Relaxed structures from a DFT study of these cases:
- HfCl4 adsorbed on a full inhibitor layer of trimethoxy(propyl)silane (bound by Si(nPr)(OMe)3 + H* → SiC5H13O2* + CH4O; 2.8 per nm²), less one molecule per cell, on amorphous SiO2 with 4.1 OH per nm²
- the reaction O-H* + HfCl4 → O-HfCl3* + HCl at a full inhibitor layer of trimethoxy(propyl)silane (bound by Si(nPr)(OMe)3 + H* → SiC5H13O2* + CH4O; 2.8 per nm²), less one molecule per cell, on amorphous SiO2 with 4.1 OH per nm²
- the reaction O-[C5H13O2Si]* + HfCl4 → O-HfCl3* + [C5H13O2Si]Cl at a full inhibitor layer of trimethoxy(propyl)silane (bound by Si(nPr)(OMe)3 + H* → SiC5H13O2* + CH4O; 2.8 per nm²) on amorphous SiO2 with 4.1 OH per nm²
- the reaction O-[C5H13O2Si]* + HfCl4 → O-HfCl3* + [C5H13O2Si]Cl at a full inhibitor layer of trimethoxy(propyl)silane (bound by Si(nPr)(OMe)3 + H* → SiC5H13O2* + CH4O; 2.8 per nm²), less one molecule per cell, on amorphous SiO2 with 4.1 OH per nm²
- the reaction O-H* + HfCl4 → O-HfCl3* + HCl at a full inhibitor layer of trimethoxy(propyl)silane (bound by Si(nPr)(OMe)3 + H* → SiC5H13O2* + CH4O; 2.8 per nm²) on amorphous SiO2 with 4.1 OH per nm²
- HfCl4 adsorbed on a full inhibitor layer of trimethoxy(propyl)silane (bound by Si(nPr)(OMe)3 + H* → SiC5H13O2* + CH4O; 2.8 per nm²) on amorphous SiO2 with 4.1 OH per nm²

They can include metastable forms and reference structures, such as a clean host or a free molecule. Learned potentials proposed many of the starting structures, and made any amorphous part.

A slab (C20Cl4H60HfO68Si33), relaxed in r2SCAN+rVV10 with the first 34 atoms held:
186
Lattice="12.0481 0 0 -0.1842 12.0409 0 0 0 30" pbc="T T F"
H 6.495 8.504 6
H 1.397 2.37 6.221
H 5.891 4.253 6.189
H 11.44 11.547 6.236
O 0.269 11.591 6.618
O 0.771 2.226 6.933
O 8.161 3.645 7.092
H 10.633 4.226 7.212
Si 6.606 3.958 7.436
Si 6.571 8.685 7.449
Si 0.771 0.764 7.654
O 7.192 10.182 7.744
H 2.94 4.14 7.884
Si 9.444 3.98 8.027
O 5.941 2.668 8.148
O 7.549 7.546 8.092
O 5.076 8.57 8.086
O 2.237 0.405 8.21
O 6.488 5.182 8.481
O 9.145 0.083 8.704
O 11.695 0.874 8.784
O 9.067 5.368 8.81
O 3.884 10.753 8.875
O 9.703 2.679 8.951
Si 7.654 6.183 8.968
Si 7.948 10.878 9.001
Si 3.326 0.06 9.346
Si 10.2 1.178 9.301
Si 4.285 9.267 9.312
O 8.806 9.659 9.647
O 2.968 8.441 9.835
O 6.863 11.426 10.101
O 5.329 9.28 10.562
O 2.308 11.819 10.685
Si 3.021 4.306 9.329
O 3.046 5.9 9.474
O 4.476 1.159 9.664
Si 5.364 2.512 9.661
O 4.379 3.735 9.996
O 1.794 3.623 10.142
O 7.314 6.467 10.516
Si 2.859 7.027 10.586
O 6.557 2.632 10.769
O 10.339 1.083 10.904
Si 9.207 9.484 11.213
O 1.415 6.773 11.286
O 10.677 10.058 11.472
O 11.752 3.256 11.572
O 4.131 7.051 11.608
Si 1.323 3.327 11.665
O 9.036 7.969 11.717
Si 7.107 11.471 11.718
O 9.067 3.16 11.826
Si 10.485 2.327 11.929
Si 4.989 8.411 11.931
Si 7.601 2.436 11.989
Si 7.694 7.085 11.956
Si 1.994 0.304 12.123
O 7.929 0.863 12.066
O 8.178 10.35 12.098
O 1.998 1.938 12.189
O 0.299 11.871 12.353
O 6.427 7.958 12.516
O 1.749 4.574 12.645
Si 1.194 6.115 12.761
Si 11.395 10.651 12.794
O 5.892 11.264 12.771
O 4.018 9.274 12.895
O 8.038 5.934 13.009
O 2.745 11.633 13.229
O 0.24 9.401 13.299
O 10.724 1.83 13.434
O 11.75 6.056 13.39
O 7.065 2.839 13.463
H 9.371 3.836 13.699
O 1.936 7.216 13.716
Si 3.34 10.31 13.948
O 10.322 11.281 13.852
Si 1.117 8.515 14.329
Si 5.901 11.351 14.416
Si 10.242 0.719 14.515
Si 8.568 5.674 14.527
H 4.438 3.419 14.601
O 9.222 4.185 14.585
H 5.197 5.023 14.566
H 2.548 2.191 14.692
O 6.157 0.853 14.837
Si 7.327 1.972 14.837
O 8.711 1.128 14.868
Si 11.329 6.47 14.936
O 9.745 6.737 14.899
O 2.263 9.515 14.862
H 3.472 4.852 15
H 4.207 7.569 15.001
O 4.483 10.803 14.959
C 4.463 4.402 15.081
O 7.034 10.457 15.129
H 0.907 2.632 15.204
O 0.063 7.852 15.354
C 1.849 2.176 15.528
O 7.367 5.765 15.581
H 6.93 6.646 15.663
O 6.064 8.023 15.771
O 1.675 0.825 15.935
O 11.083 0.831 15.869
O 11.819 5.326 15.959
C 4.689 7.694 15.971
O 7.049 2.869 16.147
H 10.301 9.165 16.219
H 2.266 2.777 16.342
Si 6.875 9.339 16.333
O 4.793 4.308 16.468
H 4.628 6.753 16.519
H 4.169 8.475 16.527
H 9.298 10.59 16.536
H 4.225 1.343 16.619
O 8.339 8.731 16.641
Si 0.333 0.33 16.733
O 0.15 10.743 16.695
C 9.489 9.553 16.826
H 9.775 2.936 16.912
Si 5.752 3.156 17.095
H 9.142 4.512 17.41
H 2.119 7.115 17.426
H 1.821 9.76 17.429
C 4.824 1.611 17.495
H 5.551 0.805 17.606
H 2.041 4.514 17.566
Si 11.82 5.306 17.611
H 7.095 5.57 17.646
C 9.715 3.64 17.741
H 0.257 8.953 17.676
C 0.767 9.917 17.676
H 5.06 10.357 17.668
H 9.786 9.535 17.878
C 6.072 9.989 17.866
O 11.019 6.681 17.993
O 11.028 4.003 18.168
C 1.509 5.195 18.24
H 6.642 10.857 18.22
C 2.28 6.52 18.334
C 0.197 1.008 18.439
H 0.236 2.101 18.371
H 3.35 6.299 18.37
H 2.985 2.185 18.492
O 6.287 3.866 18.54
C 6.517 5.318 18.53
H 5.553 5.819 18.534
H 3.006 11.679 18.53
H 10.09 0.858 18.577
H 9.202 3.171 18.58
H 9.148 7.203 18.642
H 5.455 8.055 18.619
C 3.915 1.658 18.726
H 0.699 10.359 18.675
H 1.073 0.71 19.023
C 6.052 8.908 18.962
C 10.093 6.846 19.059
H 7.069 8.527 19.104
C 10.965 0.607 19.184
H 1.508 4.701 19.219
C 3.642 0.277 19.292
H 10.751 11.56 19.316
H 7.069 5.571 19.433
Cl 7.359 1.224 19.52
H 4.334 2.278 19.54
H 9.922 5.91 19.597
C 1.908 7.337 19.564
H 0.841 7.565 19.582
H 2.456 8.281 19.596
H 4.394 11.859 19.608
H 10.473 7.59 19.764
H 2.98 0.315 20.159
H 4.457 9.693 20.204
C 5.501 9.389 20.297
H 10.834 2.377 20.419
C 10.858 1.292 20.541
H 2.15 6.783 20.474
Hf 6.297 3.056 20.639
H 6.065 10.247 20.67
Cl 4.537 4.643 20.912
H 5.548 8.597 21.048
H 9.954 0.992 21.073
H 11.719 1.048 21.167
Cl 8.144 4.129 21.536
Cl 5.486 1.658 22.317

A slab (C20Cl4H60HfO68Si33), relaxed in r2SCAN+rVV10 with the first 34 atoms held:
186
Lattice="12.0481 0 0 -0.1842 12.0409 0 0 0 30" pbc="T T F"
H 6.495 8.504 6
H 1.397 2.37 6.221
H 5.891 4.253 6.189
H 11.44 11.547 6.236
O 0.269 11.591 6.618
O 0.771 2.226 6.933
O 8.161 3.645 7.092
H 10.633 4.226 7.212
Si 6.606 3.958 7.436
Si 6.571 8.685 7.449
Si 0.771 0.764 7.654
O 7.192 10.182 7.744
H 2.94 4.14 7.884
Si 9.444 3.98 8.027
O 5.941 2.668 8.148
O 7.549 7.546 8.092
O 5.076 8.57 8.086
O 2.237 0.405 8.21
O 6.488 5.182 8.481
O 9.145 0.083 8.704
O 11.695 0.874 8.784
O 9.067 5.368 8.81
O 3.884 10.753 8.875
O 9.703 2.679 8.951
Si 7.654 6.183 8.968
Si 7.948 10.878 9.001
Si 3.326 0.06 9.346
Si 10.2 1.178 9.301
Si 4.285 9.267 9.312
O 8.806 9.659 9.647
O 2.968 8.441 9.835
O 6.863 11.426 10.101
O 5.329 9.28 10.562
O 2.308 11.819 10.685
Si 3.011 4.299 9.329
O 3.035 5.895 9.461
O 4.471 1.16 9.661
Si 5.358 2.513 9.66
O 4.37 3.736 9.993
O 1.789 3.612 10.148
O 7.306 6.472 10.509
Si 2.863 7.021 10.573
O 6.534 2.628 10.776
O 10.347 1.104 10.907
Si 9.198 9.483 11.215
O 1.417 6.775 11.272
O 10.669 10.054 11.478
O 11.738 3.279 11.586
O 4.138 7.037 11.591
Si 1.307 3.323 11.67
O 9.032 7.967 11.725
Si 7.105 11.482 11.718
O 9.036 3.173 11.75
Si 10.447 2.368 11.931
Si 5.002 8.391 11.921
Si 7.596 2.455 11.985
Si 7.702 7.063 11.952
Si 1.992 0.301 12.122
O 7.916 0.874 12.076
O 8.17 10.353 12.098
O 1.978 1.934 12.211
O 0.307 11.847 12.367
O 6.433 7.931 12.52
O 1.748 4.574 12.643
Si 1.198 6.114 12.741
Si 11.381 10.647 12.801
O 5.885 11.267 12.769
O 4.029 9.252 12.889
O 8.059 5.88 12.966
O 2.746 11.623 13.229
O 0.19 9.379 13.334
O 10.701 1.842 13.429
O 11.747 6.079 13.356
O 7.051 2.854 13.461
O 1.938 7.212 13.704
Si 3.35 10.29 13.928
O 10.312 11.293 13.851
Si 1.112 8.498 14.325
Si 5.897 11.359 14.412
Si 10.217 0.733 14.501
Si 8.569 5.632 14.487
O 9.213 4.139 14.59
H 5.188 4.847 14.579
H 4.278 3.322 14.693
O 6.131 0.861 14.84
Si 7.31 1.977 14.821
O 2.257 9.509 14.837
O 8.68 1.112 14.858
Si 11.316 6.471 14.898
O 9.731 6.72 14.856
H 4.167 7.557 15.05
O 4.479 10.793 14.953
H 10.038 4.054 15.082
C 4.415 4.315 15.135
H 3.47 4.856 15.07
O 7.039 10.467 15.118
H 1.135 2.244 15.196
H 2.376 0.981 15.401
O 0.088 7.806 15.375
O 7.325 5.76 15.49
H 6.897 6.648 15.552
H 9.868 9.646 15.571
O 6.044 8.044 15.743
O 11.048 0.88 15.857
C 1.865 1.817 15.892
O 11.709 5.239 15.877
C 4.689 7.683 16
H 2.601 2.583 16.133
O 7.054 2.86 16.149
Si 6.888 9.337 16.31
O 4.776 4.234 16.517
H 4.675 6.735 16.537
H 4.174 8.445 16.589
O 8.34 8.689 16.596
C 9.557 9.43 16.592
O 0.193 10.921 16.733
H 4.361 1.226 16.815
Si 11.99 0.417 17.107
O 1.245 1.409 17.103
Si 5.796 3.137 17.147
H 2.234 6.743 17.072
H 10.321 8.824 17.074
H 9.449 10.372 17.14
H 9.503 2.744 17.15
H 2.137 10.363 17.202
H 9.118 4.465 17.357
H 0.887 9.115 17.396
H 1.915 4.195 17.5
Si 11.783 5.166 17.535
H 7.154 5.554 17.538
C 1.11 10.174 17.528
C 4.925 1.6 17.676
H 5.112 10.385 17.669
C 9.613 3.603 17.814
H 5.667 0.831 17.9
C 6.124 10.006 17.857
C 2.357 6.248 18.045
O 10.997 6.535 17.962
O 10.995 3.848 18.054
C 1.478 4.994 18.111
H 3.403 5.935 18.099
H 6.708 10.875 18.187
H 10.018 0.563 18.49
O 6.369 3.901 18.55
C 6.628 5.347 18.465
H 5.676 5.868 18.507
H 3.102 2.369 18.554
H 5.535 8.075 18.645
H 1.026 10.416 18.59
C 11.09 0.656 18.707
H 9.128 3.371 18.761
H 2.89 11.882 18.751
H 11.243 1.718 18.924
C 3.975 1.787 18.86
H 9.411 7.372 18.939
C 6.105 8.951 18.976
H 1.469 4.602 19.135
H 2.726 8.114 19.095
H 7.127 8.598 19.149
H 10.972 9.879 19.097
C 10.277 6.749 19.17
C 2.079 7.236 19.169
H 1.043 7.582 19.151
H 7.238 5.624 19.323
C 3.549 0.479 19.498
H 9.937 5.807 19.609
H 4.416 2.417 19.656
Cl 7.464 1.313 19.757
H 10.903 7.269 19.9
H 9.526 10.534 19.86
C 10.616 10.472 19.941
H 4.23 11.994 19.903
C 11.225 11.868 19.96
H 2.266 6.771 20.14
H 4.464 9.742 20.15
H 0.259 11.807 20.118
H 2.841 0.645 20.312
C 5.511 9.459 20.282
H 6.049 10.34 20.641
Hf 6.345 3.216 20.705
H 11.017 0.361 20.83
Cl 4.628 4.867 20.871
H 10.85 9.927 20.858
H 5.552 8.693 21.058
Cl 8.175 4.327 21.596
Cl 5.465 1.934 22.436

A slab (C20Cl4H60HfO68Si33), relaxed in r2SCAN+rVV10 with the first 34 atoms held:
186
Lattice="12.0481 0 0 -0.1842 12.0409 0 0 0 30" pbc="T T F"
H 6.495 8.504 6
H 1.397 2.37 6.221
H 5.891 4.253 6.189
H 11.44 11.547 6.236
O 0.269 11.591 6.618
O 0.771 2.226 6.933
O 8.161 3.645 7.092
H 10.633 4.226 7.212
Si 6.606 3.958 7.436
Si 6.571 8.685 7.449
Si 0.771 0.764 7.654
O 7.192 10.182 7.744
H 2.94 4.14 7.884
Si 9.444 3.98 8.027
O 5.941 2.668 8.148
O 7.549 7.546 8.092
O 5.076 8.57 8.086
O 2.237 0.405 8.21
O 6.488 5.182 8.481
O 9.145 0.083 8.704
O 11.695 0.874 8.784
O 9.067 5.368 8.81
O 3.884 10.753 8.875
O 9.703 2.679 8.951
Si 7.654 6.183 8.968
Si 7.948 10.878 9.001
Si 3.326 0.06 9.346
Si 10.2 1.178 9.301
Si 4.285 9.267 9.312
O 8.806 9.659 9.647
O 2.968 8.441 9.835
O 6.863 11.426 10.101
O 5.329 9.28 10.562
O 2.308 11.819 10.685
Si 3.014 4.304 9.328
O 3.045 5.899 9.465
O 4.474 1.158 9.66
Si 5.36 2.512 9.662
O 4.37 3.733 9.995
O 1.784 3.628 10.144
O 7.302 6.471 10.511
Si 2.865 7.025 10.578
O 6.533 2.623 10.784
O 10.347 1.102 10.907
Si 9.201 9.474 11.213
O 1.419 6.778 11.277
O 10.678 10.036 11.47
O 11.733 3.284 11.58
O 4.135 7.045 11.601
Si 1.302 3.33 11.663
O 9.026 7.96 11.727
Si 7.111 11.477 11.717
O 9.039 3.168 11.752
Si 10.451 2.365 11.931
Si 4.992 8.405 11.93
Si 7.601 2.449 11.989
Si 7.69 7.065 11.956
Si 1.988 0.304 12.119
O 7.92 0.867 12.084
O 8.182 10.353 12.096
O 1.973 1.938 12.19
O 0.302 11.848 12.355
O 6.425 7.941 12.525
O 1.739 4.576 12.648
Si 1.195 6.119 12.746
Si 11.39 10.636 12.789
O 5.892 11.25 12.763
O 4.014 9.266 12.892
O 8.032 5.884 12.982
O 2.745 11.635 13.224
O 0.214 9.38 13.319
O 10.72 1.833 13.426
O 11.739 6.087 13.351
O 7.072 2.844 13.471
O 1.935 7.21 13.716
O 10.318 11.275 13.844
Si 3.338 10.31 13.94
Si 1.116 8.506 14.335
Si 5.912 11.334 14.407
Si 10.251 0.718 14.5
Si 8.565 5.636 14.495
H 4.455 3.38 14.588
O 9.23 4.149 14.58
H 5.19 4.996 14.573
H 2.733 1.983 14.728
O 6.184 0.833 14.838
Si 7.345 1.965 14.829
O 8.729 1.122 14.893
Si 11.304 6.487 14.888
O 9.72 6.738 14.852
O 2.257 9.516 14.856
O 4.483 10.804 14.949
H 3.464 4.796 14.991
H 4.183 7.552 14.982
H 1.076 2.498 15.094
H 10.041 4.07 15.095
C 4.46 4.359 15.076
O 7.032 10.41 15.11
O 0.073 7.82 15.37
C 1.973 2.021 15.507
O 7.344 5.743 15.529
H 6.897 6.621 15.601
O 11.119 0.823 15.847
O 6.025 7.995 15.794
H 9.726 9.855 15.777
O 1.716 0.692 15.934
O 11.698 5.259 15.878
C 4.647 7.667 15.963
O 7.061 2.853 16.149
H 2.349 2.632 16.335
Si 6.835 9.321 16.337
O 4.782 4.26 16.466
H 4.578 6.722 16.501
H 4.118 8.443 16.518
Si 0.341 0.273 16.721
H 4.295 1.266 16.667
O 8.276 8.688 16.701
O 0.099 10.683 16.713
C 9.48 9.454 16.76
H 9.669 2.76 17.114
Si 5.766 3.133 17.101
H 10.278 8.788 17.076
H 2.052 4.509 17.342
H 9.145 4.435 17.401
H 2.124 7.098 17.386
H 1.858 9.827 17.417
H 4.989 10.461 17.405
C 4.882 1.573 17.539
Si 11.812 5.241 17.536
H 9.39 10.278 17.477
H 7.089 5.556 17.584
H 5.641 0.8 17.662
H 0.368 8.89 17.656
C 0.795 9.892 17.672
C 9.698 3.59 17.823
C 5.947 10.08 17.772
O 11.034 6.611 17.963
O 11.053 3.928 18.113
C 1.528 5.128 18.08
H 6.506 10.964 18.103
H 3.352 6.238 18.295
C 2.281 6.455 18.26
C 0.246 0.965 18.425
H 0.314 2.056 18.355
H 3.035 2.116 18.535
O 6.305 3.869 18.532
C 6.54 5.321 18.492
H 5.58 5.828 18.519
H 10.138 0.866 18.609
H 5.437 8.143 18.63
H 3.092 11.613 18.578
H 9.215 3.273 18.747
H 9.159 7.046 18.667
H 0.695 10.305 18.681
C 3.974 1.603 18.77
H 1.126 0.643 18.991
H 1.562 4.562 19.019
C 5.735 9.141 18.974
C 10.142 6.778 19.06
C 11.02 0.597 19.198
C 3.715 0.22 19.342
H 7.837 8.713 19.282
H 10.784 11.551 19.333
H 7.123 5.584 19.372
C 1.894 7.199 19.531
H 0.832 7.449 19.542
Cl 7.405 1.246 19.589
H 4.382 2.231 19.584
H 2.46 8.129 19.63
H 4.895 9.506 19.574
H 10.059 5.866 19.658
H 10.5 7.588 19.698
H 4.469 11.81 19.67
C 6.969 9.035 19.86
H 3.042 0.258 20.2
H 7.207 10.007 20.299
H 10.966 2.372 20.433
H 2.108 6.587 20.41
C 10.954 1.286 20.555
Hf 6.314 3.097 20.652
H 6.815 8.326 20.676
Cl 4.533 4.668 20.872
H 10.048 1.017 21.1
H 11.816 1.014 21.17
Cl 8.146 4.212 21.536
Cl 5.516 1.743 22.37

A slab (C20H60O68Si33), relaxed in r2SCAN+rVV10 with the first 34 atoms held:
181
Lattice="12.0481 0 0 -0.1842 12.0409 0 0 0 30" pbc="T T F"
H 6.495 8.504 6
H 1.397 2.37 6.221
H 5.891 4.253 6.189
H 11.44 11.547 6.235
O 0.269 11.591 6.618
O 0.771 2.226 6.933
O 8.161 3.645 7.092
H 10.633 4.226 7.212
Si 6.606 3.958 7.436
Si 6.571 8.685 7.449
Si 0.771 0.764 7.654
O 7.192 10.182 7.744
H 2.94 4.14 7.884
Si 9.444 3.98 8.027
O 5.941 2.668 8.148
O 7.549 7.546 8.092
O 5.076 8.57 8.086
O 2.237 0.405 8.21
O 6.488 5.182 8.481
O 9.145 0.083 8.704
O 11.695 0.874 8.784
O 9.067 5.368 8.81
O 3.884 10.753 8.875
O 9.703 2.679 8.951
Si 7.654 6.183 8.968
Si 7.948 10.878 9.001
Si 3.326 0.06 9.346
Si 10.2 1.178 9.301
Si 4.285 9.267 9.312
O 8.806 9.659 9.647
O 2.968 8.441 9.835
O 6.863 11.426 10.101
O 5.329 9.28 10.562
O 2.308 11.819 10.685
Si 3.018 4.303 9.329
O 3.043 5.898 9.468
O 4.471 1.159 9.659
Si 5.361 2.51 9.66
O 4.375 3.735 9.994
O 1.793 3.622 10.147
O 7.305 6.464 10.516
Si 2.862 7.025 10.579
O 6.537 2.615 10.777
O 10.353 1.103 10.905
Si 9.194 9.469 11.215
O 1.415 6.78 11.277
O 10.671 10.028 11.478
O 11.734 3.293 11.567
O 4.128 7.049 11.605
O 9.041 3.173 11.738
Si 1.301 3.331 11.663
O 9.018 7.955 11.731
Si 7.115 11.48 11.716
Si 10.453 2.373 11.921
Si 4.987 8.408 11.928
Si 7.607 2.445 11.978
Si 7.679 7.063 11.964
Si 1.984 0.304 12.117
O 7.938 0.865 12.072
O 8.174 10.347 12.097
O 1.964 1.937 12.199
O 0.3 11.842 12.348
O 6.418 7.947 12.524
O 1.733 4.577 12.648
Si 1.191 6.12 12.745
Si 11.387 10.636 12.79
O 5.896 11.271 12.767
O 4.015 9.272 12.893
O 7.995 5.899 13.017
O 2.744 11.634 13.219
O 0.211 9.382 13.327
O 10.725 1.844 13.414
O 11.735 6.094 13.352
O 7.076 2.835 13.456
O 1.934 7.209 13.717
O 10.322 11.284 13.846
Si 3.338 10.314 13.94
Si 1.119 8.505 14.334
Si 5.913 11.351 14.409
Si 10.262 0.734 14.492
Si 8.557 5.647 14.519
H 4.576 3.354 14.557
O 9.251 4.173 14.553
H 5.174 5.021 14.586
H 3.087 1.734 14.828
Si 7.352 1.978 14.827
O 6.191 0.843 14.86
O 8.741 1.129 14.893
H 3.461 4.677 14.944
Si 11.291 6.498 14.883
O 9.71 6.766 14.853
H 4.259 7.586 14.926
O 2.261 9.514 14.858
O 4.485 10.813 14.946
H 1.516 2.51 15.111
H 10.038 4.081 15.101
C 4.486 4.32 15.062
O 7.031 10.42 15.112
O 0.079 7.816 15.373
C 2.281 1.859 15.551
O 7.379 5.737 15.606
H 6.938 6.614 15.694
O 1.768 0.568 15.847
O 11.154 0.851 15.826
O 6.06 8.001 15.842
H 9.718 9.859 15.753
O 11.657 5.263 15.879
C 4.679 7.66 15.93
O 7.108 2.901 16.113
H 2.689 2.335 16.447
H 4.601 6.69 16.419
Si 6.835 9.354 16.354
O 4.764 4.22 16.454
H 4.119 8.406 16.497
Si 0.387 0.285 16.669
O 0.06 10.702 16.747
O 8.277 8.751 16.762
C 9.494 9.494 16.755
H 4.791 1.121 17.062
H 9.525 2.848 17.128
H 10.293 8.828 17.068
Si 5.91 3.296 17.163
H 2.12 6.928 17.205
H 1.958 4.327 17.32
H 9.062 4.537 17.422
H 1.879 9.949 17.424
H 9.443 10.345 17.444
H 4.98 10.537 17.376
Si 11.781 5.224 17.53
H 0.455 8.902 17.623
C 0.813 9.929 17.675
C 9.589 3.673 17.838
C 5.923 10.14 17.764
C 5.232 1.722 17.866
H 6.915 6.103 17.934
C 1.497 5.02 18.034
H 3.379 6.051 18.041
O 11.118 6.638 18.009
O 10.96 3.955 18.12
C 2.32 6.315 18.093
H 6.489 11.023 18.086
H 6.103 1.15 18.214
H 0.476 2.138 18.242
C 0.369 1.053 18.347
O 6.519 4.119 18.425
H 10.268 1.051 18.545
H 9.159 7.007 18.514
H 5.291 8.255 18.644
H 3.323 2.355 18.666
C 6.449 5.502 18.717
H 0.681 10.298 18.698
H 9.09 3.385 18.764
H 5.409 5.82 18.841
H 1.246 0.712 18.909
H 3.302 11.881 18.91
C 4.24 1.871 19.021
H 1.533 4.514 19.006
C 10.118 6.822 19.001
C 5.664 9.23 18.976
C 11.138 0.757 19.141
H 7.717 8.597 19.269
H 10.857 11.718 19.298
C 2.067 7.134 19.351
H 1.017 7.417 19.439
H 2.665 8.049 19.351
H 10.381 7.693 19.606
H 4.863 9.664 19.584
C 3.898 0.527 19.656
H 6.977 5.671 19.657
H 10.033 5.949 19.654
H 4.658 2.538 19.782
C 6.899 9.033 19.845
H 4.796 0.059 20.069
H 2.335 6.561 20.243
H 7.247 9.992 20.239
H 11.178 2.557 20.333
H 3.17 0.628 20.464
C 11.105 1.478 20.483
H 6.691 8.38 20.695
H 10.183 1.27 21.031
H 11.946 1.169 21.11

A slab (C20H60O68Si33), relaxed in r2SCAN+rVV10 with the first 34 atoms held:
181
Lattice="12.0481 0 0 -0.1842 12.0409 0 0 0 30" pbc="T T F"
H 6.495 8.504 6
H 1.397 2.37 6.221
H 5.891 4.253 6.189
H 11.44 11.547 6.235
O 0.269 11.591 6.618
O 0.771 2.226 6.933
O 8.161 3.645 7.092
H 10.633 4.226 7.212
Si 6.606 3.958 7.436
Si 6.571 8.685 7.449
Si 0.771 0.764 7.654
O 7.192 10.182 7.744
H 2.94 4.14 7.884
Si 9.444 3.98 8.027
O 5.941 2.668 8.148
O 7.549 7.546 8.092
O 5.076 8.57 8.086
O 2.237 0.405 8.21
O 6.488 5.182 8.481
O 9.145 0.083 8.704
O 11.695 0.874 8.784
O 9.067 5.368 8.81
O 3.884 10.753 8.875
O 9.703 2.679 8.951
Si 7.654 6.183 8.968
Si 7.948 10.878 9.001
Si 3.326 0.06 9.346
Si 10.2 1.178 9.301
Si 4.285 9.267 9.312
O 8.806 9.659 9.647
O 2.968 8.441 9.835
O 6.863 11.426 10.101
O 5.329 9.28 10.562
O 2.308 11.819 10.685
Si 3.015 4.3 9.328
O 3.038 5.896 9.461
O 4.471 1.159 9.66
Si 5.36 2.511 9.66
O 4.374 3.735 9.994
O 1.789 3.615 10.142
O 7.302 6.469 10.513
Si 2.86 7.022 10.572
O 6.537 2.615 10.774
O 10.354 1.107 10.906
Si 9.186 9.474 11.221
O 1.412 6.779 11.267
O 10.654 10.049 11.501
O 11.735 3.289 11.576
O 4.13 7.041 11.596
O 9.036 3.173 11.743
Si 1.303 3.328 11.663
O 9.018 7.957 11.734
Si 7.104 11.483 11.716
Si 10.449 2.374 11.927
Si 4.989 8.398 11.921
Si 7.603 2.442 11.979
Si 7.68 7.061 11.962
Si 1.984 0.305 12.118
O 7.939 0.864 12.067
O 8.153 10.34 12.102
O 1.971 1.937 12.202
O 0.299 11.847 12.352
O 6.416 7.942 12.526
O 1.743 4.578 12.638
Si 1.196 6.117 12.736
Si 11.381 10.65 12.811
O 5.875 11.29 12.761
O 4.013 9.268 12.877
O 7.996 5.888 13.002
O 2.727 11.628 13.237
O 11.743 6.086 13.347
O 0.199 9.385 13.339
O 10.714 1.85 13.424
O 7.055 2.827 13.452
O 1.94 7.212 13.698
Si 3.34 10.298 13.93
O 10.337 11.307 13.881
Si 1.117 8.496 14.326
Si 5.898 11.354 14.405
Si 10.238 0.755 14.511
O 9.261 4.163 14.524
H 5.362 4.863 14.457
Si 8.568 5.637 14.501
H 4.434 3.349 14.565
Si 7.318 1.975 14.829
H 3.618 4.901 14.827
O 9.715 6.762 14.823
O 2.262 9.502 14.848
O 6.157 0.84 14.876
O 8.699 1.114 14.869
Si 11.295 6.487 14.878
H 4.316 7.631 14.943
O 4.476 10.798 14.947
H 1.21 2.307 14.979
C 4.551 4.355 14.982
H 10.042 4.059 15.078
O 7.028 10.412 15.072
H 2.624 1.264 15.291
O 0.09 7.803 15.373
H 9.777 9.367 15.374
O 7.397 5.717 15.592
C 1.968 2.029 15.72
H 6.973 6.594 15.731
O 11.073 0.937 15.87
O 11.65 5.248 15.87
O 6.101 7.999 15.916
H 2.567 2.909 15.955
C 4.706 7.7 15.959
O 7.096 2.897 16.117
O 4.808 4.316 16.383
H 4.575 6.734 16.45
Si 6.874 9.384 16.352
C 9.582 9.456 16.441
H 4.152 8.467 16.503
H 9.588 10.514 16.712
O 0.332 11.037 16.673
O 8.338 8.847 16.775
O 1.37 1.574 16.924
Si 0.109 0.549 17.026
H 10.366 8.937 16.989
H 4.765 1.246 17.198
H 9.515 2.655 17.218
Si 5.925 3.402 17.154
H 9.088 4.377 17.239
H 2.211 6.953 17.32
H 0.919 9.208 17.375
H 2.201 10.44 17.358
Si 11.695 5.203 17.523
H 1.98 4.504 17.605
C 1.139 10.262 17.551
H 4.934 10.305 17.554
H 8.989 0.222 17.799
C 9.58 3.577 17.797
C 5.998 10.174 17.78
H 6.127 6.243 17.918
O 10.85 6.556 17.902
H 6.388 11.189 17.918
C 5.144 1.933 17.966
O 10.951 3.869 18.069
C 1.357 5.176 18.205
H 7.832 5.893 18.208
C 2.032 6.546 18.322
H 3.214 2.794 18.393
O 6.56 4.263 18.376
H 5.933 1.384 18.498
C 6.814 5.646 18.519
H 4.02 5.756 18.618
H 0.928 10.489 18.602
H 9.046 3.446 18.739
C 11.581 0.691 18.78
H 1.357 7.256 18.814
C 9.098 0.113 18.883
C 4.02 2.302 18.942
H 5.814 8.338 18.905
H 10.536 10.74 18.902
H 3.074 0.358 18.955
H 11.273 1.725 18.957
C 3.34 6.465 19.094
H 9.622 7.675 19.081
C 6.172 9.36 19.069
H 1.297 4.708 19.196
C 10.377 6.894 19.195
H 3.837 7.436 19.154
H 8.189 11.413 19.223
H 8.832 1.074 19.33
H 7.24 9.262 19.293
C 10.329 11.749 19.276
H 0.454 0.572 19.365
H 6.681 5.908 19.572
C 3.453 1.092 19.672
H 4.393 3.03 19.67
H 9.921 6.032 19.692
H 11.191 7.273 19.823
H 3.163 6.116 20.115
H 4.376 10.06 20.061
H 4.219 0.604 20.278
H 2.628 1.374 20.332
C 5.447 9.969 20.26
H 10.379 11.68 20.368
H 5.825 10.972 20.471
H 5.573 9.363 21.16
